Relaxed structures: I4/mcm Fe2B(101) on Fm-3m Au(111)

3 cells of Fe2B(101) on 7 of Au(111), with [010] along [1-21]; the film is strained by +2.6% and −0.9% in the plane and −1.0% along its normal. The learned potential PET-MAD placed the film on the substrate, for up to three pairs of terminations. DFT then relaxed up to 6 Å on each side of the interface, with the rest of the substrate held and the rest of the film rigid, and the same atoms of each slab alone.

The interface (35 Au, 21 B and 42 Fe atoms), relaxed in r2SCAN+rVV10:
98
Lattice="0 5.0357 0 -10.1757 -2.5178 0 0 0 35.84" pbc="T T F"
Au -10.174 -0.842 7.05
Au -7.267 -0.842 7.05
Au -4.359 -0.842 7.05
Au -8.721 1.676 7.05
Au -5.813 1.676 7.05
Au -2.906 1.676 7.05
Au -1.452 4.194 7.05
Au -8.722 -0.004 9.478
Au -5.815 -0.004 9.478
Au -2.907 -0.004 9.478
Au -7.268 2.514 9.478
Au -4.361 2.514 9.478
Au -1.454 2.514 9.478
Au 0 5.032 9.478
Au -8.722 -1.679 11.849
Au -7.268 0.839 11.849
Au -4.361 0.839 11.849
Au -1.454 0.839 11.849
Au -5.815 3.357 11.849
Au -2.907 3.357 11.849
Au 0 3.357 11.849
Au -5.835 1.679 14.145
Au -7.29 -0.755 14.212
Au -8.75 1.686 14.189
Au -2.862 1.687 14.178
Au -1.464 4.219 14.224
Au -4.383 -0.784 14.261
Au -10.143 -0.819 14.44
Au -4.482 2.487 16.442
Au -7.254 2.636 16.417
Au -10.07 2.166 16.599
Au -2.955 0.105 16.671
Au -1.719 2.651 16.654
Au -5.983 0.096 16.777
Au -9.094 -0.426 17.289
Fe -1.15 1.102 18.609
Fe -7.711 1.342 18.585
Fe -4.388 3.799 18.608
B -9.227 -2.156 18.946
Fe -7.096 -1.295 18.997
B -5.796 0.397 19.002
Fe -3.741 1.262 18.97
B -2.401 2.872 18.988
Fe -0.365 3.708 19.044
Fe -9.12 -0.427 20.159
Fe -2.362 -0.435 20.177
Fe -5.735 2.107 20.172
B -7.049 0.375 20.392
B -0.27 0.36 20.391
B -3.673 2.877 20.406
Fe -8.463 2.028 20.726
Fe -5.063 -0.479 20.75
Fe -1.676 2.015 20.755
Fe -7.166 -1.281 21.766
Fe -3.771 1.231 21.776
Fe -0.384 3.748 21.768
B -8.581 0.373 22.105
B -1.799 0.365 22.119
B -5.181 2.892 22.108
Fe -9.902 -1.321 22.314
Fe -6.515 1.209 22.321
Fe -3.12 3.711 22.332
Fe -5.152 -0.442 23.404
Fe -8.542 2.075 23.403
Fe -1.755 2.071 23.407
B -9.908 0.381 23.675
B -3.124 0.381 23.675
B -6.516 2.899 23.675
Fe -7.88 -0.46 23.942
Fe -4.488 2.058 23.942
Fe -1.096 4.575 23.942
Fe -9.932 -1.296 25.017
Fe -6.54 1.222 25.017
Fe -3.148 3.74 25.017
B -4.511 0.381 25.284
B -7.903 2.899 25.284
B -1.119 2.899 25.284
Fe -5.875 -1.296 25.551
Fe -9.267 1.222 25.551
Fe -2.483 1.222 25.551
Fe -7.927 -0.46 26.625
Fe -4.535 2.058 26.625
Fe -1.143 4.575 26.625
B -9.29 -2.137 26.892
B -5.898 0.381 26.892
B -2.506 2.899 26.892
Fe -3.87 -0.46 27.16
Fe -7.262 2.058 27.16
Fe -0.478 2.058 27.16
Fe -5.922 -1.296 28.234
Fe -9.314 1.222 28.234
Fe -2.53 1.222 28.234
B -7.285 0.381 28.501
B -0.501 0.381 28.501
B -3.893 2.899 28.501
Fe -8.648 -1.296 28.768
Fe -5.256 1.222 28.768
Fe -1.865 3.74 28.768

The strained slab of I4/mcm Fe2B(101) alone (21 B and 42 Fe atoms), relaxed in r2SCAN+rVV10:
63
Lattice="0 5.0357 0 -10.1757 -2.5178 0 0 0 24" pbc="T T F"
Fe -7.846 1.29 6.931
Fe -1.062 1.29 6.931
Fe -4.454 3.808 6.931
B -9.254 -2.115 7.288
B -5.862 0.403 7.288
B -2.47 2.92 7.288
Fe -7.147 -1.257 7.368
Fe -3.755 1.261 7.368
Fe -0.364 3.779 7.368
Fe -9.157 -0.391 8.457
Fe -2.373 -0.391 8.457
Fe -5.765 2.127 8.457
B -7.087 0.396 8.733
B -0.303 0.396 8.733
B -3.695 2.913 8.733
Fe -5.088 -0.459 9.068
Fe -8.48 2.059 9.068
Fe -1.697 2.059 9.068
Fe -7.182 -1.267 10.107
Fe -3.79 1.251 10.107
Fe -0.398 3.768 10.107
B -8.583 0.388 10.412
B -1.799 0.388 10.412
B -5.191 2.906 10.412
Fe -9.916 -1.29 10.642
Fe -6.525 1.228 10.642
Fe -3.133 3.745 10.642
Fe -5.169 -0.428 11.73
Fe -8.561 2.09 11.73
Fe -1.777 2.09 11.73
B -9.929 0.402 12
B -3.145 0.402 12
B -6.537 2.92 12
Fe -7.9 -0.439 12.267
Fe -4.508 2.079 12.267
Fe -1.116 4.597 12.267
Fe -9.952 -1.274 13.342
Fe -6.56 1.243 13.342
Fe -3.168 3.761 13.342
B -4.532 0.402 13.609
B -7.924 2.92 13.609
B -1.14 2.92 13.609
Fe -5.895 -1.274 13.876
Fe -9.287 1.243 13.876
Fe -2.503 1.243 13.876
Fe -7.947 -0.439 14.95
Fe -4.555 2.079 14.95
Fe -1.163 4.597 14.95
B -9.311 -2.115 15.217
B -5.919 0.402 15.217
B -2.527 2.92 15.217
Fe -3.89 -0.439 15.485
Fe -7.282 2.079 15.485
Fe -0.498 2.079 15.485
Fe -5.942 -1.274 16.559
Fe -9.334 1.243 16.559
Fe -2.55 1.243 16.559
B -7.306 0.402 16.826
B -0.522 0.402 16.826
B -3.914 2.92 16.826
Fe -8.669 -1.274 17.093
Fe -5.277 1.243 17.093
Fe -1.885 3.761 17.093
